Relaxed structures from a DFT study of CHCHCHCHC adsorbed on Al-terminated θ-CuAl2(001)

They can include metastable forms and reference structures, such as a clean host or a free molecule. Learned potentials proposed many of the starting structures, and made any amorphous part.

A slab (Al64C5Cu24H4), relaxed in rev-vdW-DF2 with the first 48 atoms held:
97
Lattice="12.0884 0 0 0 12.0884 0 0 0 25" pbc="T T F"
Al 3.979 0.957 6
Al 10.023 0.957 6
Al 0.957 2.065 6
Al 7.001 2.065 6
Al 5.088 3.979 6
Al 11.132 3.979 6
Al 2.065 5.088 6
Al 8.11 5.088 6
Al 3.979 7.001 6
Al 10.023 7.001 6
Al 0.957 8.11 6
Al 7.001 8.11 6
Al 5.088 10.023 6
Al 11.132 10.023 6
Al 2.065 11.132 6
Al 8.11 11.132 6
Cu 0 0 7.218
Cu 6.044 0 7.218
Cu 3.022 3.022 7.218
Cu 9.066 3.022 7.218
Cu 0 6.044 7.218
Cu 6.044 6.044 7.218
Cu 3.022 9.066 7.218
Cu 9.066 9.066 7.218
Al 2.065 0.957 8.435
Al 8.11 0.957 8.435
Al 5.088 2.065 8.435
Al 11.132 2.065 8.435
Al 0.957 3.979 8.435
Al 7.001 3.979 8.435
Al 3.979 5.088 8.435
Al 10.023 5.088 8.435
Al 2.065 7.001 8.435
Al 8.11 7.001 8.435
Al 5.088 8.11 8.435
Al 11.132 8.11 8.435
Al 0.957 10.023 8.435
Al 7.001 10.023 8.435
Al 3.979 11.132 8.435
Al 10.023 11.132 8.435
Cu 0 0 9.653
Cu 6.044 0 9.653
Cu 3.022 3.022 9.653
Cu 9.066 3.022 9.653
Cu 0 6.044 9.653
Cu 6.044 6.044 9.653
Cu 3.022 9.066 9.653
Cu 9.066 9.066 9.653
Al 3.957 0.945 10.833
Al 10.013 0.931 10.774
Al 0.986 2.068 10.805
Al 7.015 2.069 10.833
Al 5.125 3.983 10.796
Al 8.135 5.114 10.803
Al 3.935 7.004 10.819
Al 0.954 8.101 10.819
Al 6.965 8.159 10.814
Al 11.156 9.99 10.773
Al 5.042 10.057 10.843
Al 8.118 11.136 10.827
Al 11.168 3.952 10.858
Al 2.035 5.084 10.855
Al 10.055 7.018 10.885
Al 2.062 11.138 10.913
Cu 0.021 12.059 12.029
Cu 9.092 3.008 12.139
Cu 3.073 3.077 12.064
Cu 6.024 6.092 12.108
Cu 9.072 9.078 12.132
Cu 6.016 0.028 12.152
Cu 12.081 5.993 12.215
Cu 2.934 9.124 12.174
Al 8.201 0.856 13.091
Al 11.081 1.938 13.095
Al 5.187 2.201 13.057
Al 7.031 4.045 13.128
Al 9.929 5.133 13.112
Al 3.95 5.154 13.101
Al 8.106 7.002 13.105
Al 5.057 8.164 13.104
Al 11.323 8.308 13.079
Al 6.952 10.001 13.105
Al 2.069 7.002 13.156
Al 4.005 11.12 13.227
Al 10.112 11.107 13.151
Al 1.983 1.263 13.268
Al 1.056 3.959 13.366
Al 0.962 10.298 13.537
C 0.568 2.264 14.295
C 2.889 0.008 14.525
H 3.491 0.6 15.247
C 1.665 11.433 15.177
C 0.218 1.498 15.489
C 0.648 0.215 15.807
H 1.938 10.631 15.889
H 11.567 1.919 16.186
H 0.151 11.859 16.677

A slab (Al64C5Cu24H4), relaxed in rev-vdW-DF2 with the first 48 atoms held:
97
Lattice="12.0884 0 0 0 12.0884 0 0 0 25" pbc="T T F"
Al 3.979 0.957 6
Al 10.023 0.957 6
Al 0.957 2.065 6
Al 7.001 2.065 6
Al 5.088 3.979 6
Al 11.132 3.979 6
Al 2.065 5.088 6
Al 8.11 5.088 6
Al 3.979 7.001 6
Al 10.023 7.001 6
Al 0.957 8.11 6
Al 7.001 8.11 6
Al 5.088 10.023 6
Al 11.132 10.023 6
Al 2.065 11.132 6
Al 8.11 11.132 6
Cu 0 0 7.218
Cu 6.044 0 7.218
Cu 3.022 3.022 7.218
Cu 9.066 3.022 7.218
Cu 0 6.044 7.218
Cu 6.044 6.044 7.218
Cu 3.022 9.066 7.218
Cu 9.066 9.066 7.218
Al 2.065 0.957 8.435
Al 8.11 0.957 8.435
Al 5.088 2.065 8.435
Al 11.132 2.065 8.435
Al 0.957 3.979 8.435
Al 7.001 3.979 8.435
Al 3.979 5.088 8.435
Al 10.023 5.088 8.435
Al 2.065 7.001 8.435
Al 8.11 7.001 8.435
Al 5.088 8.11 8.435
Al 11.132 8.11 8.435
Al 0.957 10.023 8.435
Al 7.001 10.023 8.435
Al 3.979 11.132 8.435
Al 10.023 11.132 8.435
Cu 0 0 9.653
Cu 6.044 0 9.653
Cu 3.022 3.022 9.653
Cu 9.066 3.022 9.653
Cu 0 6.044 9.653
Cu 6.044 6.044 9.653
Cu 3.022 9.066 9.653
Cu 9.066 9.066 9.653
Al 10.003 0.953 10.787
Al 0.98 2.035 10.823
Al 7.012 2.077 10.834
Al 11.178 3.941 10.789
Al 2.087 5.106 10.81
Al 8.071 5.066 10.849
Al 3.985 7.013 10.843
Al 9.988 6.978 10.809
Al 0.935 8.126 10.806
Al 6.974 8.132 10.834
Al 5.072 10.051 10.829
Al 2.089 11.168 10.841
Al 8.1 11.158 10.785
Al 3.996 0.986 10.899
Al 5.11 3.953 10.862
Al 11.1 10.025 10.871
Cu 6.042 0.044 12.082
Cu 3.035 3.035 12.108
Cu 9.103 3.051 12.057
Cu 0.007 6.021 12.109
Cu 3.026 9.12 12.139
Cu 12.04 12.05 12.144
Cu 6.052 6.015 12.187
Cu 9.036 9.12 12.158
Al 11.12 2.058 13.126
Al 0.924 3.909 13.099
Al 10.043 5.1 13.095
Al 3.886 5.171 13.099
Al 2.052 7.03 13.123
Al 8.169 6.983 13.109
Al 11.096 8.064 13.133
Al 5.14 8.186 13.109
Al 0.853 9.906 13.063
Al 9.72 11.417 13.07
Al 1.96 0.956 13.185
Al 6.977 10.105 13.156
Al 5.068 2.109 13.322
Al 4.136 11.06 13.306
Al 7.889 1.289 13.391
Al 7.297 4.167 13.453
C 6.725 2.591 14.431
C 3.21 0.221 14.576
C 4.097 1.406 14.961
H 3.48 2.281 15.27
H 2.675 11.794 15.398
C 6.387 1.97 15.721
C 5.223 1.284 15.933
H 7.151 1.966 16.511
H 5.098 0.697 16.853

A slab (Al64C5Cu24H4), relaxed in rev-vdW-DF2 with the first 48 atoms held:
97
Lattice="12.0884 0 0 0 12.0884 0 0 0 25" pbc="T T F"
Al 3.979 0.957 6
Al 10.023 0.957 6
Al 0.957 2.065 6
Al 7.001 2.065 6
Al 5.088 3.979 6
Al 11.132 3.979 6
Al 2.065 5.088 6
Al 8.11 5.088 6
Al 3.979 7.001 6
Al 10.023 7.001 6
Al 0.957 8.11 6
Al 7.001 8.11 6
Al 5.088 10.023 6
Al 11.132 10.023 6
Al 2.065 11.132 6
Al 8.11 11.132 6
Cu 0 0 7.218
Cu 6.044 0 7.218
Cu 3.022 3.022 7.218
Cu 9.066 3.022 7.218
Cu 0 6.044 7.218
Cu 6.044 6.044 7.218
Cu 3.022 9.066 7.218
Cu 9.066 9.066 7.218
Al 2.065 0.957 8.435
Al 8.11 0.957 8.435
Al 5.088 2.065 8.435
Al 11.132 2.065 8.435
Al 0.957 3.979 8.435
Al 7.001 3.979 8.435
Al 3.979 5.088 8.435
Al 10.023 5.088 8.435
Al 2.065 7.001 8.435
Al 8.11 7.001 8.435
Al 5.088 8.11 8.435
Al 11.132 8.11 8.435
Al 0.957 10.023 8.435
Al 7.001 10.023 8.435
Al 3.979 11.132 8.435
Al 10.023 11.132 8.435
Cu 0 0 9.653
Cu 6.044 0 9.653
Cu 3.022 3.022 9.653
Cu 9.066 3.022 9.653
Cu 0 6.044 9.653
Cu 6.044 6.044 9.653
Cu 3.022 9.066 9.653
Cu 9.066 9.066 9.653
Al 3.992 0.922 10.784
Al 7.026 2.046 10.82
Al 5.124 3.949 10.83
Al 11.171 3.97 10.797
Al 2.104 5.108 10.798
Al 8.123 5.096 10.821
Al 4.005 7.017 10.827
Al 10.006 7.005 10.818
Al 0.918 8.138 10.802
Al 6.948 8.127 10.803
Al 5.039 10.03 10.849
Al 11.125 10.031 10.803
Al 2.078 11.134 10.79
Al 8.151 11.18 10.835
Al 10.037 0.965 10.864
Al 0.995 2.06 10.871
Cu 9.103 3.024 12.118
Cu 12.085 6.072 12.102
Cu 2.966 9.039 12.074
Cu 9.013 9.09 12.142
Cu 6.078 12.067 12.101
Cu 0.048 0.038 12.17
Cu 3.059 2.949 12.154
Cu 6.037 6.062 12.164
Al 11.286 2.237 13.049
Al 6.859 9.887 12.992
Al 2.413 0.634 13.074
Al 5.157 2.046 13.119
Al 7.002 3.949 13.109
Al 3.926 5.067 13.099
Al 10.059 5.089 13.128
Al 8.195 6.912 13.064
Al 2.037 6.968 13.091
Al 11.123 8.154 13.12
Al 0.915 10.003 13.113
Al 10.03 11.158 13.086
Al 1.044 4.066 13.158
Al 8.005 1.145 13.279
Al 4.698 7.771 13.419
Al 4.221 10.728 13.448
C 5.37 9.329 14.424
C 9.065 0.109 14.666
H 6.489 11.646 14.897
H 9.962 0.574 15.113
C 6.507 9.541 15.238
C 7.12 10.832 15.275
C 8.467 11.151 15.442
H 7.066 8.698 15.678
H 9.1 10.5 16.066

A slab (Al64C5Cu24H4), relaxed in rev-vdW-DF2 with the first 48 atoms held:
97
Lattice="12.0884 0 0 0 12.0884 0 0 0 25" pbc="T T F"
Al 3.979 0.957 6
Al 10.023 0.957 6
Al 0.957 2.065 6
Al 7.001 2.065 6
Al 5.088 3.979 6
Al 11.132 3.979 6
Al 2.065 5.088 6
Al 8.11 5.088 6
Al 3.979 7.001 6
Al 10.023 7.001 6
Al 0.957 8.11 6
Al 7.001 8.11 6
Al 5.088 10.023 6
Al 11.132 10.023 6
Al 2.065 11.132 6
Al 8.11 11.132 6
Cu 0 0 7.218
Cu 6.044 0 7.218
Cu 3.022 3.022 7.218
Cu 9.066 3.022 7.218
Cu 0 6.044 7.218
Cu 6.044 6.044 7.218
Cu 3.022 9.066 7.218
Cu 9.066 9.066 7.218
Al 2.065 0.957 8.435
Al 8.11 0.957 8.435
Al 5.088 2.065 8.435
Al 11.132 2.065 8.435
Al 0.957 3.979 8.435
Al 7.001 3.979 8.435
Al 3.979 5.088 8.435
Al 10.023 5.088 8.435
Al 2.065 7.001 8.435
Al 8.11 7.001 8.435
Al 5.088 8.11 8.435
Al 11.132 8.11 8.435
Al 0.957 10.023 8.435
Al 7.001 10.023 8.435
Al 3.979 11.132 8.435
Al 10.023 11.132 8.435
Cu 0 0 9.653
Cu 6.044 0 9.653
Cu 3.022 3.022 9.653
Cu 9.066 3.022 9.653
Cu 0 6.044 9.653
Cu 6.044 6.044 9.653
Cu 3.022 9.066 9.653
Cu 9.066 9.066 9.653
Al 3.951 0.966 10.777
Al 10.044 0.978 10.812
Al 6.981 2.09 10.824
Al 11.168 3.929 10.833
Al 5.086 3.988 10.813
Al 8.118 5.098 10.82
Al 3.958 7.009 10.839
Al 10.018 6.98 10.813
Al 0.996 8.07 10.84
Al 6.983 8.153 10.803
Al 11.182 9.976 10.799
Al 2.067 11.142 10.778
Al 8.13 11.165 10.802
Al 0.972 2.035 10.885
Al 2.065 5.098 10.853
Al 5.065 10.065 10.895
Cu 3.011 3.028 12.083
Cu 9.083 3.018 12.146
Cu 12.08 6.001 12.113
Cu 6.042 6.081 12.111
Cu 9.093 9.068 12.108
Cu 0.004 12.063 12.092
Cu 5.967 0.034 12.168
Cu 3.045 9.096 12.171
Al 8.103 0.902 13.086
Al 5.07 2.159 13.124
Al 6.973 3.986 13.114
Al 9.966 5.139 13.108
Al 4.001 5.157 13.115
Al 8.131 7.004 13.107
Al 11.169 8.117 13.106
Al 5.209 8.227 13.069
Al 0.948 10.013 13.129
Al 7.049 10.069 13.137
Al 10.003 11.115 13.078
Al 3.599 11.51 13.075
Al 0.935 3.991 13.241
Al 1.885 7.18 13.33
Al 10.832 1.728 13.372
Al 1.598 1.317 13.593
C 0.177 2.499 14.462
C 2.807 5.896 14.566
C 1.996 4.672 14.908
H 2.583 3.736 15.01
H 3.359 6.392 15.387
C 12.052 3.462 15.534
C 0.781 4.581 15.698
H 11.159 3.383 16.168
H 0.448 5.41 16.334

A slab (Al64C5Cu24H4), relaxed in rev-vdW-DF2 with the first 48 atoms held:
97
Lattice="12.0884 0 0 0 12.0884 0 0 0 25" pbc="T T F"
Al 3.979 0.957 6
Al 10.023 0.957 6
Al 0.957 2.065 6
Al 7.001 2.065 6
Al 5.088 3.979 6
Al 11.132 3.979 6
Al 2.065 5.088 6
Al 8.11 5.088 6
Al 3.979 7.001 6
Al 10.023 7.001 6
Al 0.957 8.11 6
Al 7.001 8.11 6
Al 5.088 10.023 6
Al 11.132 10.023 6
Al 2.065 11.132 6
Al 8.11 11.132 6
Cu 0 0 7.218
Cu 6.044 0 7.218
Cu 3.022 3.022 7.218
Cu 9.066 3.022 7.218
Cu 0 6.044 7.218
Cu 6.044 6.044 7.218
Cu 3.022 9.066 7.218
Cu 9.066 9.066 7.218
Al 2.065 0.957 8.435
Al 8.11 0.957 8.435
Al 5.088 2.065 8.435
Al 11.132 2.065 8.435
Al 0.957 3.979 8.435
Al 7.001 3.979 8.435
Al 3.979 5.088 8.435
Al 10.023 5.088 8.435
Al 2.065 7.001 8.435
Al 8.11 7.001 8.435
Al 5.088 8.11 8.435
Al 11.132 8.11 8.435
Al 0.957 10.023 8.435
Al 7.001 10.023 8.435
Al 3.979 11.132 8.435
Al 10.023 11.132 8.435
Cu 0 0 9.653
Cu 6.044 0 9.653
Cu 3.022 3.022 9.653
Cu 9.066 3.022 9.653
Cu 0 6.044 9.653
Cu 6.044 6.044 9.653
Cu 3.022 9.066 9.653
Cu 9.066 9.066 9.653
Al 3.948 0.936 10.804
Al 0.95 2.055 10.811
Al 5.144 3.933 10.814
Al 11.151 3.949 10.826
Al 2.078 5.09 10.833
Al 8.107 5.1 10.808
Al 10.011 6.981 10.792
Al 0.974 8.101 10.831
Al 7.004 8.127 10.784
Al 5.105 10.018 10.795
Al 11.171 9.997 10.786
Al 2.054 11.132 10.836
Al 8.105 11.146 10.821
Al 10.018 0.982 10.9
Al 7.086 1.992 10.934
Al 3.992 7.008 10.866
Cu 3.032 3.009 12.125
Cu 9.092 3.042 12.095
Cu 0.008 6.025 12.128
Cu 6.049 6.076 12.145
Cu 9.081 9.058 12.064
Cu 6.016 12.079 12.08
Cu 12.044 0.007 12.178
Cu 3.083 9.067 12.16
Al 9.948 11.151 13.017
Al 2.053 0.953 13.149
Al 5.138 2.066 13.105
Al 0.85 3.828 13.063
Al 6.987 3.961 13.127
Al 3.957 5.105 13.102
Al 9.938 5.197 13.058
Al 2.105 6.962 13.123
Al 11.148 8.124 13.104
Al 5.382 8.376 13.072
Al 0.939 9.965 13.118
Al 3.951 11.201 13.114
Al 8.092 7.077 13.161
Al 11.065 2.011 13.434
Al 7.232 10.327 13.39
Al 8.375 1.402 13.854
C 8.501 11.526 14.398
C 9.807 2.04 15.153
H 9.901 3.125 15.34
C 9.127 11.187 15.633
H 8.95 10.17 16.02
C 10.173 1.261 16.273
C 9.931 11.984 16.459
H 10.667 1.772 17.111
H 10.313 11.523 17.373
